Relaxed structures from a DFT study of an adlayer of Cp on Si-terminated PtSi(011) (axes b < a < c)

They can include metastable forms and reference structures, such as a clean host or a free molecule. Learned potentials proposed many of the starting structures, and made any amorphous part.

A slab (C30H30Pt48Si48), relaxed in rev-vdW-DF2 with the first 48 atoms held:
156
Lattice="13.2958 0 0 -5.9615 11.8844 0 0 0 27.5" pbc="T T F"
Si 6.135 1.099 6
Si 12.101 1.52 6
Si 1.321 4.07 6
Si 7.286 4.491 6
Si -3.494 7.041 6
Si 2.472 7.462 6
Si 4.988 10.012 6
Si -2.342 10.433 6
Pt 3.877 0.831 6.859
Pt 8.06 2.352 6.859
Pt -0.938 3.802 6.859
Pt 3.245 5.323 6.859
Pt 7.544 6.773 6.859
Pt -1.569 8.294 6.859
Pt 2.729 9.744 6.859
Pt 6.912 11.265 6.859
Pt 10.164 0.376 7.21
Pt 1.167 1.826 7.21
Pt 5.35 3.347 7.21
Pt 9.648 4.797 7.21
Pt 0.535 6.318 7.21
Pt 4.834 7.768 7.21
Pt -4.279 9.289 7.21
Pt 0.019 10.739 7.21
Si 7.906 0.108 8.069
Si 10.422 2.658 8.069
Si 3.091 3.079 8.069
Si 5.607 5.629 8.069
Si -1.723 6.051 8.069
Si 0.793 8.601 8.069
Si 6.758 9.022 8.069
Si -4.021 11.572 8.069
Si 4.608 0.151 9.099
Si 7.124 2.701 9.099
Si -0.206 3.122 9.099
Si 2.31 5.672 9.099
Si 8.275 6.093 9.099
Si -2.505 8.643 9.099
Si 3.461 9.065 9.099
Si 5.977 11.615 9.099
Pt 0.567 0.984 9.958
Pt 4.866 2.433 9.958
Pt 9.049 3.955 9.958
Pt 0.051 5.405 9.958
Pt 4.234 6.926 9.958
Pt 8.533 8.376 9.958
Pt -0.58 9.897 9.958
Pt 3.719 11.347 9.958
Pt -2.695 6.399 10.25
Pt 5.793 9.38 10.236
Pt 6.938 0.474 10.268
Pt 11.177 1.95 10.274
Pt 2.12 3.435 10.274
Pt 6.361 4.923 10.261
Pt 1.553 7.903 10.266
Pt -3.269 10.877 10.253
Si 2.846 1.296 11.085
Si 8.939 1.636 11.1
Si -1.945 4.251 11.099
Si 4.119 4.608 11.084
Si 6.54 7.225 11.082
Si -0.699 7.586 11.07
Si 1.708 10.216 11.074
Si 7.765 10.576 11.095
Si -0.45 1.187 12.319
Si 5.524 1.624 12.29
Si 8.03 4.131 12.305
Si 0.715 4.57 12.283
Si 3.218 7.106 12.289
Si 9.182 7.535 12.274
Si -1.587 10.09 12.271
Si 4.352 10.539 12.302
Pt 5.204 8.317 12.939
Pt 10.021 5.319 12.997
Pt 0.891 6.88 13.033
Pt -3.934 9.863 12.969
Pt 0.377 11.294 13.043
Pt 10.506 0.94 13.098
Pt 1.537 2.367 13.099
Pt 5.702 3.924 13.055
Pt 2.422 9.302 13.145
Pt 3.59 0.395 13.159
Pt 7.824 1.853 13.192
Pt -1.213 3.373 13.218
Pt 3.008 4.825 13.178
Pt 7.251 6.329 13.199
Pt -1.83 7.795 13.178
Pt 6.649 10.785 13.236
Si 1.352 0.104 14.102
Si 3.803 2.689 14.123
Si 9.811 3.11 14.126
Si -0.987 5.681 14.128
Si 4.977 6.078 14.095
Si 7.479 8.628 14.079
Si 0.168 9.039 14.072
Si 2.603 11.595 14.177
C -1.757 7.803 15.418
C 6.843 10.691 15.498
H -2.778 8.093 15.68
H 4.792 7.652 15.83
C -0.651 8.786 15.823
H 5.846 11.005 15.816
H 6.159 1.452 15.875
C -1.306 6.428 15.904
C 4.681 6.559 15.948
H 3.69 9.218 15.902
C 7.262 9.274 15.903
C -5.284 11.609 15.873
C 4.222 2.637 15.993
C 9.573 3.067 16.023
H 1.443 10.683 16.006
H 9.271 2.001 16.111
H 4.656 3.648 16.126
H 2.41 6.485 16.072
C 2.461 11.115 16.082
H 7.522 4.037 16.214
H -1.019 9.756 16.2
H -2.104 5.815 16.346
H 0.386 0.661 16.378
C 5.207 1.59 16.385
H 6.476 8.686 16.402
C 3.357 6.221 16.537
C 3.486 10.114 16.483
C 8.534 3.954 16.607
C -4.349 10.729 16.638
H 11.717 2.759 16.743
C 0.226 7.998 16.74
C 8.517 9.452 16.672
H 6.746 6.105 16.804
C -0.133 6.697 16.77
C 3.077 2.424 16.921
H 2.173 3.03 16.914
C 10.769 3.278 16.883
C 5.668 6.019 16.923
H -3.414 11.089 17.062
C 8.481 0.252 17.163
H -4.259 8.628 17.165
H 7.794 1.089 17.263
H 0.387 5.916 17.328
H 1.089 8.424 17.257
C 4.704 0.881 17.431
C 4.101 10.536 17.622
C 9.064 4.595 17.686
C 3.559 5.568 17.713
C 3.387 1.408 17.769
H 5.201 0.059 17.947
C 10.444 4.164 17.864
C 4.989 5.437 17.95
C 3.494 11.785 18.048
H 4.91 10.024 18.142
H 8.548 5.308 18.33
H 2.786 5.189 18.381
H 2.758 1.038 18.579
H -2.193 4.507 18.663
H 5.434 4.943 18.814
H 9.728 0.455 18.946

A slab (C30H30Pt48Si48), relaxed in rev-vdW-DF2 with the first 48 atoms held:
156
Lattice="13.2958 0 0 -5.9615 11.8844 0 0 0 27.5" pbc="T T F"
Si 6.135 1.099 6
Si 12.101 1.52 6
Si 1.321 4.07 6
Si 7.286 4.491 6
Si -3.494 7.041 6
Si 2.472 7.462 6
Si 4.988 10.012 6
Si -2.342 10.433 6
Pt 3.877 0.831 6.859
Pt 8.06 2.352 6.859
Pt -0.938 3.802 6.859
Pt 3.245 5.323 6.859
Pt 7.544 6.773 6.859
Pt -1.569 8.294 6.859
Pt 2.729 9.744 6.859
Pt 6.912 11.265 6.859
Pt 10.164 0.376 7.21
Pt 1.167 1.826 7.21
Pt 5.35 3.347 7.21
Pt 9.648 4.797 7.21
Pt 0.535 6.318 7.21
Pt 4.834 7.768 7.21
Pt -4.279 9.289 7.21
Pt 0.019 10.739 7.21
Si 7.906 0.108 8.069
Si 10.422 2.658 8.069
Si 3.091 3.079 8.069
Si 5.607 5.629 8.069
Si -1.723 6.051 8.069
Si 0.793 8.601 8.069
Si 6.758 9.022 8.069
Si -4.021 11.572 8.069
Si 4.608 0.151 9.099
Si 7.124 2.701 9.099
Si -0.206 3.122 9.099
Si 2.31 5.672 9.099
Si 8.275 6.093 9.099
Si -2.505 8.643 9.099
Si 3.461 9.065 9.099
Si 5.977 11.615 9.099
Pt 0.567 0.984 9.958
Pt 4.866 2.433 9.958
Pt 9.049 3.955 9.958
Pt 0.051 5.405 9.958
Pt 4.234 6.926 9.958
Pt 8.533 8.376 9.958
Pt -0.58 9.897 9.958
Pt 3.719 11.347 9.958
Pt -2.693 6.405 10.231
Pt 5.793 9.382 10.236
Pt 6.939 0.466 10.282
Pt 11.177 1.953 10.262
Pt 2.119 3.435 10.27
Pt 6.361 4.925 10.265
Pt 1.55 7.902 10.269
Pt -3.269 10.877 10.251
Si 2.848 1.294 11.08
Si 8.934 1.638 11.097
Si -1.939 4.251 11.081
Si 4.118 4.61 11.081
Si 6.539 7.229 11.087
Si -0.703 7.59 11.074
Si 1.704 10.209 11.096
Si 7.764 10.576 11.106
Si -0.445 1.187 12.314
Si 5.531 1.618 12.291
Si 8.011 4.139 12.295
Si 0.707 4.569 12.281
Si 3.216 7.124 12.291
Si 9.178 7.545 12.271
Si -1.566 10.087 12.285
Si 4.36 10.547 12.304
Pt 10.013 5.33 12.926
Pt 5.208 8.33 12.947
Pt 0.889 6.877 13.045
Pt -3.92 9.861 12.968
Pt 10.506 0.964 13.053
Pt 1.537 2.373 13.086
Pt 5.692 3.925 13.058
Pt 0.382 11.289 13.118
Pt 3.601 0.396 13.152
Pt 7.817 1.856 13.199
Pt -1.233 3.374 13.213
Pt 3.003 4.838 13.169
Pt 7.247 6.336 13.21
Pt -1.824 7.791 13.189
Pt 2.419 9.307 13.179
Pt 6.662 10.8 13.263
Si 1.373 0.11 14.097
Si 3.789 2.697 14.113
Si 9.77 3.12 14.103
Si -1.003 5.66 14.105
Si 4.971 6.087 14.097
Si 7.484 8.636 14.092
Si 0.167 9.025 14.125
Si 2.633 11.605 14.151
C -1.783 7.728 15.431
C 6.906 10.726 15.527
H -2.802 8.017 15.7
H 4.545 9.67 15.711
H 9.652 4.718 15.824
H 4.705 7.647 15.835
H 6.016 1.382 15.936
C 9.494 3.629 15.949
C -1.334 6.337 15.899
C 4.65 6.548 15.948
C -0.672 8.698 15.856
C 7.297 9.296 15.921
H 5.94 11.081 15.89
C -5.195 11.616 15.882
C 4.141 2.66 15.994
C 3.111 11.415 16.01
H 9.78 0.38 16.128
H 4.614 3.653 16.129
H 7.226 3.746 16.144
H 2.385 6.41 16.071
H -1.028 9.659 16.264
C 3.758 10.105 16.321
H 0.504 0.665 16.405
C 5.062 1.571 16.421
H -2.123 5.732 16.369
H 6.508 8.723 16.434
C 3.338 6.171 16.538
C 8.163 3.4 16.577
C -4.263 10.71 16.621
C 0.208 7.885 16.742
C -4.728 9.447 16.669
H 11.54 2.989 16.75
H 2.079 3.147 16.837
H 6.731 6.136 16.809
C -0.151 6.587 16.756
C 2.957 2.506 16.883
C 10.461 3.014 16.904
C 5.653 6.041 16.928
H -3.312 11.044 17.028
C 2.036 11.52 17.038
H 7.337 0.488 17.137
H 1.077 8.297 17.247
H -4.224 8.613 17.161
H 0.371 5.795 17.295
C 3.168 9.559 17.416
C 4.494 0.896 17.455
C 3.193 1.485 17.748
C 3.557 5.542 17.724
C 8.344 2.753 17.759
H 3.425 8.602 17.871
C 2.107 10.446 17.867
H 4.93 0.045 17.982
C 9.764 2.498 17.954
C 4.989 5.451 17.961
H 2.794 5.152 18.398
H 2.518 1.144 18.534
H 7.557 2.463 18.455
H 1.475 10.272 18.738
H 10.19 1.974 18.809
H 5.451 4.979 18.828

A slab (C30H30Pt48Si48), relaxed in rev-vdW-DF2 with the first 48 atoms held:
156
Lattice="13.2958 0 0 -5.9615 11.8844 0 0 0 27.5" pbc="T T F"
Si 6.135 1.099 6
Si 12.101 1.52 6
Si 1.321 4.07 6
Si 7.286 4.491 6
Si -3.494 7.041 6
Si 2.472 7.462 6
Si 4.988 10.012 6
Si -2.342 10.433 6
Pt 3.877 0.831 6.859
Pt 8.06 2.352 6.859
Pt -0.938 3.802 6.859
Pt 3.245 5.323 6.859
Pt 7.544 6.773 6.859
Pt -1.569 8.294 6.859
Pt 2.729 9.744 6.859
Pt 6.912 11.265 6.859
Pt 10.164 0.376 7.21
Pt 1.167 1.826 7.21
Pt 5.35 3.347 7.21
Pt 9.648 4.797 7.21
Pt 0.535 6.318 7.21
Pt 4.834 7.768 7.21
Pt -4.279 9.289 7.21
Pt 0.019 10.739 7.21
Si 7.906 0.108 8.069
Si 10.422 2.658 8.069
Si 3.091 3.079 8.069
Si 5.607 5.629 8.069
Si -1.723 6.051 8.069
Si 0.793 8.601 8.069
Si 6.758 9.022 8.069
Si -4.021 11.572 8.069
Si 4.608 0.151 9.099
Si 7.124 2.701 9.099
Si -0.206 3.122 9.099
Si 2.31 5.672 9.099
Si 8.275 6.093 9.099
Si -2.505 8.643 9.099
Si 3.461 9.065 9.099
Si 5.977 11.615 9.099
Pt 0.567 0.984 9.958
Pt 4.866 2.433 9.958
Pt 9.049 3.955 9.958
Pt 0.051 5.405 9.958
Pt 4.234 6.926 9.958
Pt 8.533 8.376 9.958
Pt -0.58 9.897 9.958
Pt 3.719 11.347 9.958
Pt -2.695 6.399 10.25
Pt 5.793 9.38 10.236
Pt 6.938 0.474 10.267
Pt 11.177 1.95 10.274
Pt 2.12 3.435 10.274
Pt 6.361 4.923 10.261
Pt 1.552 7.903 10.265
Pt -3.268 10.877 10.253
Si 2.846 1.296 11.086
Si 8.939 1.636 11.1
Si -1.945 4.251 11.099
Si 4.119 4.607 11.084
Si 6.54 7.225 11.082
Si -0.699 7.586 11.071
Si 1.708 10.216 11.073
Si 7.765 10.575 11.095
Si -0.448 1.186 12.319
Si 5.525 1.623 12.289
Si 8.031 4.131 12.305
Si 0.716 4.569 12.283
Si 3.219 7.104 12.289
Si 9.183 7.535 12.274
Si -1.586 10.089 12.271
Si 4.354 10.539 12.301
Pt 5.204 8.316 12.939
Pt 10.022 5.319 12.997
Pt 0.893 6.879 13.031
Pt -3.933 9.862 12.97
Pt 0.379 11.294 13.042
Pt 10.507 0.94 13.099
Pt 1.539 2.366 13.101
Pt 5.703 3.923 13.055
Pt 2.424 9.302 13.143
Pt 3.591 0.394 13.159
Pt 7.825 1.853 13.191
Pt -1.211 3.372 13.218
Pt 3.01 4.823 13.179
Pt 7.251 6.328 13.198
Pt -1.829 7.794 13.18
Pt 6.649 10.785 13.236
Si 1.353 0.104 14.102
Si 3.806 2.687 14.125
Si 9.812 3.111 14.125
Si -0.985 5.68 14.127
Si 4.976 6.077 14.095
Si 7.479 8.627 14.078
Si 0.17 9.038 14.071
Si 2.605 11.595 14.176
C -1.751 7.802 15.42
C 6.841 10.692 15.497
H -2.771 8.092 15.685
H 4.767 7.65 15.829
C -0.643 8.783 15.824
H 5.844 11.007 15.815
H 6.179 1.468 15.873
C -1.299 6.425 15.904
H 3.651 9.196 15.887
C 7.258 9.275 15.902
C -5.285 11.609 15.873
C 4.229 2.631 15.994
C 9.568 3.071 16.022
C 4.686 6.554 15.95
H 1.432 10.7 16.007
H 9.269 2.005 16.11
H 4.654 3.646 16.128
H 2.421 6.423 16.116
C 2.457 11.114 16.082
H 7.514 4.04 16.198
H -1.01 9.752 16.204
H -2.097 5.813 16.348
H 0.385 0.661 16.377
C 5.226 1.594 16.382
H 6.471 8.687 16.398
C 3.467 10.093 16.473
C 8.524 3.959 16.596
C 3.382 6.183 16.564
C -4.352 10.727 16.639
C 0.237 7.994 16.737
C 8.513 9.451 16.672
H 11.709 2.772 16.753
H 6.778 6.151 16.766
C -0.123 6.693 16.767
C 3.089 2.406 16.924
H 2.178 3.002 16.92
C 10.759 3.289 16.886
C 5.704 6.039 16.907
H -3.417 11.086 17.064
C 8.502 0.245 17.167
H -4.265 8.626 17.165
H 7.828 1.091 17.276
H 0.396 5.911 17.325
H 1.101 8.418 17.252
C 4.732 0.878 17.427
C 4.097 10.5 17.609
C 9.048 4.606 17.674
C 3.623 5.535 17.736
C 3.411 1.39 17.769
H 5.238 0.06 17.942
C 10.427 4.179 17.862
C 5.06 5.439 17.945
C 3.514 11.757 18.044
H 4.9 9.971 18.123
H 8.527 5.321 18.312
H 2.873 5.135 18.417
H 2.787 1.014 18.58
H -2.214 4.527 18.662
H 5.535 4.955 18.799
H 9.763 0.418 18.943

A slab (C40H40Pt48Si48), relaxed in rev-vdW-DF2 with the first 48 atoms held:
176
Lattice="13.2958 0 0 -5.9615 11.8844 0 0 0 27.5" pbc="T T F"
Si 6.135 1.099 6
Si 12.101 1.52 6
Si 1.321 4.07 6
Si 7.286 4.491 6
Si -3.494 7.041 6
Si 2.472 7.462 6
Si 4.988 10.012 6
Si -2.342 10.433 6
Pt 3.877 0.831 6.859
Pt 8.06 2.352 6.859
Pt -0.938 3.802 6.859
Pt 3.245 5.323 6.859
Pt 7.544 6.773 6.859
Pt -1.569 8.294 6.859
Pt 2.729 9.744 6.859
Pt 6.912 11.265 6.859
Pt 10.164 0.376 7.21
Pt 1.167 1.826 7.21
Pt 5.35 3.347 7.21
Pt 9.648 4.797 7.21
Pt 0.535 6.318 7.21
Pt 4.834 7.768 7.21
Pt -4.279 9.289 7.21
Pt 0.019 10.739 7.21
Si 7.906 0.108 8.069
Si 10.422 2.658 8.069
Si 3.091 3.079 8.069
Si 5.607 5.629 8.069
Si -1.723 6.051 8.069
Si 0.793 8.601 8.069
Si 6.758 9.022 8.069
Si -4.021 11.572 8.069
Si 4.608 0.151 9.099
Si 7.124 2.701 9.099
Si -0.206 3.122 9.099
Si 2.31 5.672 9.099
Si 8.275 6.093 9.099
Si -2.505 8.643 9.099
Si 3.461 9.065 9.099
Si 5.977 11.615 9.099
Pt 0.567 0.984 9.958
Pt 4.866 2.433 9.958
Pt 9.049 3.955 9.958
Pt 0.051 5.405 9.958
Pt 4.234 6.926 9.958
Pt 8.533 8.376 9.958
Pt -0.58 9.897 9.958
Pt 3.719 11.347 9.958
Pt 6.94 0.472 10.264
Pt 11.179 1.958 10.264
Pt 2.125 3.443 10.263
Pt 6.365 4.929 10.264
Pt -2.689 6.414 10.264
Pt 1.55 7.9 10.264
Pt 5.793 9.385 10.263
Pt -3.263 10.872 10.264
Si 2.853 1.295 11.086
Si 8.933 1.646 11.086
Si -1.962 4.267 11.085
Si 4.119 4.616 11.085
Si 6.52 7.238 11.086
Si -0.696 7.588 11.086
Si 1.705 10.209 11.085
Si 7.787 10.558 11.085
Si -0.446 1.192 12.293
Si 5.503 1.623 12.294
Si 8.035 4.164 12.294
Si 0.688 4.595 12.293
Si 3.221 7.135 12.293
Si 9.17 7.566 12.294
Si -1.594 10.106 12.294
Si 4.356 10.537 12.293
Pt 10.504 0.957 13.04
Pt 1.53 2.393 13.039
Pt 5.69 3.928 13.041
Pt 10.011 5.364 13.04
Pt 0.875 6.899 13.04
Pt 5.197 8.335 13.039
Pt -3.939 9.87 13.041
Pt 0.382 11.306 13.04
Pt 3.554 0.407 13.181
Pt 7.822 1.876 13.18
Pt -1.261 3.377 13.178
Pt 3.007 4.846 13.177
Pt 7.221 6.35 13.181
Pt -1.807 7.818 13.18
Pt 2.406 9.32 13.178
Pt 6.674 10.789 13.177
Si 1.286 0.14 14.137
Si 3.784 2.702 14.139
Si 9.769 3.111 14.139
Si -1.031 5.672 14.137
Si 4.953 6.082 14.137
Si 7.451 8.644 14.139
Si 0.14 9.053 14.139
Si 2.637 11.614 14.137
H 5.981 1.087 15.698
H 12.106 1.305 15.692
H 1.117 3.983 15.695
H 7.337 4.358 15.692
H 9.649 7.03 15.698
H 2.477 7.249 15.69
H 4.785 9.926 15.695
H -2.292 10.298 15.692
H 9.801 0.536 15.998
C 0.952 0.593 15.978
H 1.463 1.579 15.996
C 4.33 2.627 15.982
H 4.954 3.547 16.003
C 9.452 3.569 15.981
H 9.996 4.538 16.003
C -0.48 5.579 15.979
H 0.173 6.477 15.998
C 4.619 6.536 15.978
H 5.129 7.522 15.996
C 7.997 8.569 15.982
H -4.676 9.489 16.004
C -0.176 9.511 15.981
H 0.367 10.48 16.003
C 3.187 11.521 15.979
C 12.805 0.756 16.32
C 5.165 1.438 16.325
C 8.015 3.784 16.321
C 0.312 4.362 16.322
C 3.175 6.7 16.318
C 8.832 7.38 16.325
C -1.614 9.725 16.321
C 3.98 10.305 16.322
C 3.346 2.707 17.097
C 9.961 2.725 17.098
C -1.46 5.692 17.095
C 5.157 5.711 17.095
C 7.013 8.649 17.097
C 0.334 8.668 17.098
C 2.207 11.634 17.095
C -4.469 11.652 17.095
H 7.446 0.553 17.188
H 10.992 2.403 17.195
H 2.596 3.485 17.191
H 6.199 5.426 17.19
H -2.182 6.496 17.188
H 1.365 8.346 17.194
H 6.263 9.427 17.192
H -3.427 11.367 17.189
C 12.561 0.143 17.508
C 4.742 0.931 17.514
C 7.748 3.18 17.509
C -0.127 3.87 17.511
C 2.93 6.087 17.507
C 8.409 6.873 17.513
C -1.88 9.122 17.51
C 3.541 9.812 17.511
H 5.16 0.065 18.027
H 11.6 0.096 18.021
C 3.629 1.732 18
C 8.96 2.543 17.999
H 0.261 2.99 18.024
H 6.785 3.166 18.02
C -1.212 4.708 17.997
C 4.164 5.493 17.996
H 1.968 6.04 18.019
H 8.827 6.007 18.027
C 7.297 7.674 18
C -0.667 8.486 17.999
H 3.93 8.932 18.024
H -2.842 9.107 18.022
C 2.456 10.65 17.998
C -5.462 11.434 17.997
H 3.102 1.56 18.938
H 9.04 1.995 18.938
H -1.746 4.553 18.935
H 4.263 4.947 18.934
H 6.769 7.502 18.938
H -0.586 7.938 18.938
H 1.922 10.495 18.935
H -5.362 10.888 18.935

A slab (C40H40Pt48Si48), relaxed in rev-vdW-DF2 with the first 48 atoms held:
176
Lattice="13.2958 0 0 -5.9615 11.8844 0 0 0 27.5" pbc="T T F"
Si 6.135 1.099 6
Si 12.101 1.52 6
Si 1.321 4.07 6
Si 7.286 4.491 6
Si -3.494 7.041 6
Si 2.472 7.462 6
Si 4.988 10.012 6
Si -2.342 10.433 6
Pt 3.877 0.831 6.859
Pt 8.06 2.352 6.859
Pt -0.938 3.802 6.859
Pt 3.245 5.323 6.859
Pt 7.544 6.773 6.859
Pt -1.569 8.294 6.859
Pt 2.729 9.744 6.859
Pt 6.912 11.265 6.859
Pt 10.164 0.376 7.21
Pt 1.167 1.826 7.21
Pt 5.35 3.347 7.21
Pt 9.648 4.797 7.21
Pt 0.535 6.318 7.21
Pt 4.834 7.768 7.21
Pt -4.279 9.289 7.21
Pt 0.019 10.739 7.21
Si 7.906 0.108 8.069
Si 10.422 2.658 8.069
Si 3.091 3.079 8.069
Si 5.607 5.629 8.069
Si -1.723 6.051 8.069
Si 0.793 8.601 8.069
Si 6.758 9.022 8.069
Si -4.021 11.572 8.069
Si 4.608 0.151 9.099
Si 7.124 2.701 9.099
Si -0.206 3.122 9.099
Si 2.31 5.672 9.099
Si 8.275 6.093 9.099
Si -2.505 8.643 9.099
Si 3.461 9.065 9.099
Si 5.977 11.615 9.099
Pt 0.567 0.984 9.958
Pt 4.866 2.433 9.958
Pt 9.049 3.955 9.958
Pt 0.051 5.405 9.958
Pt 4.234 6.926 9.958
Pt 8.533 8.376 9.958
Pt -0.58 9.897 9.958
Pt 3.719 11.347 9.958
Pt 6.936 0.469 10.255
Pt 11.186 1.958 10.258
Pt 2.121 3.442 10.275
Pt 6.365 4.924 10.258
Pt -2.688 6.418 10.277
Pt 1.543 7.896 10.281
Pt 5.786 9.384 10.272
Pt -3.257 10.866 10.26
Si 2.845 1.298 11.076
Si 8.94 1.642 11.054
Si -1.966 4.271 11.083
Si 4.123 4.614 11.077
Si 6.511 7.24 11.067
Si -0.693 7.582 11.117
Si 1.703 10.205 11.084
Si 7.797 10.554 11.066
Si -0.444 1.186 12.284
Si 5.487 1.617 12.285
Si 8.039 4.163 12.284
Si 0.677 4.598 12.305
Si 3.214 7.126 12.302
Si 9.192 7.555 12.292
Si -1.588 10.093 12.303
Si 4.359 10.521 12.289
Pt 10.497 0.956 13.018
Pt 5.679 3.927 13.049
Pt -3.938 9.87 13.048
Pt 0.395 11.296 13.026
Pt 3.549 0.394 13.148
Pt 7.805 1.873 13.114
Pt 1.522 2.381 13.092
Pt 2.99 4.845 13.146
Pt 10.024 5.356 13.076
Pt 7.225 6.333 13.128
Pt 0.868 6.89 13.128
Pt 5.198 8.311 13.098
Pt 6.662 10.777 13.129
Pt -1.254 3.366 13.153
Pt -1.802 7.822 13.227
Pt 2.425 9.305 13.17
Si 1.275 0.137 14.132
Si 3.781 2.714 14.13
Si 9.766 3.108 14.124
Si 4.962 6.075 14.147
Si 7.484 8.645 14.104
Si 2.644 11.612 14.105
Si -1.037 5.672 14.194
Si 0.149 9.07 14.165
H 6.295 1.651 15.64
H 7.913 5.11 15.635
H 9.593 0.841 15.846
H 12.066 1.237 15.791
H 1.062 3.915 15.809
H 2.432 6.983 15.844
H 5.133 10.58 15.834
H -1.118 11.47 15.842
H 8.267 2.518 15.897
H 7.595 7.11 15.9
C 7.84 8.19 15.938
C 0.713 0.056 15.961
H 3.646 1.244 15.977
C 4.129 2.243 15.967
C 9.118 3.223 15.965
H -1.578 4.236 15.994
H 4.082 4.906 15.985
C -0.873 5.099 16.019
C 4.46 5.955 15.988
H -3.175 8.042 15.971
C 0.156 9.596 15.998
H 1.154 10.1 15.963
H 7.617 10.915 15.985
C 3.171 11.726 15.954
C 5.579 2.144 16.295
C 8.584 4.572 16.301
C -0.342 1.025 16.383
C 0.464 4.575 16.435
C 3.325 6.815 16.442
C 4.258 10.822 16.432
C -4.079 8.364 16.485
C -0.795 10.644 16.467
H 5.88 8.855 16.872
C 1.732 0.138 17.042
C 6.96 8.832 16.957
H 7.249 0.459 17.115
C 3.561 3.01 17.113
H 6.374 5.475 17.14
C 5.439 6.027 17.109
H -3.335 11.407 17.06
C 2.209 11.772 17.096
C 9.966 2.877 17.151
H 2.503 3.211 17.228
C -1.293 5.962 17.161
H -2.221 6.523 17.193
H 0.914 7.795 17.16
C 0.284 8.676 17.158
H 10.495 1.937 17.291
C 5.809 2.746 17.491
C 9.034 4.943 17.527
C 0.008 1.553 17.585
C 0.732 5.02 17.69
C 3.592 7.258 17.698
C -4.173 8.962 17.702
C 3.983 10.45 17.708
C -1.079 10.415 17.775
C 1.286 0.995 17.997
H 6.774 2.83 17.995
C 4.551 3.258 18.011
H 8.8 5.877 18.04
C 7.729 9.256 17.994
C 9.881 3.887 18.057
C -0.366 5.851 18.146
C 4.894 6.762 18.112
C 2.714 11.028 18.115
H -0.562 2.288 18.152
C -0.417 9.195 18.201
H 1.626 4.809 18.277
H 2.935 7.877 18.307
H 4.614 9.833 18.346
H -3.337 9.195 18.358
H -1.683 11.052 18.422
H 1.8 1.239 18.928
H 7.372 9.753 18.896
H 4.433 3.766 18.967
H 10.37 3.91 19.03
H -0.412 6.336 19.121
H 5.358 6.956 19.08
H 2.249 10.896 19.092
H -0.473 8.777 19.206
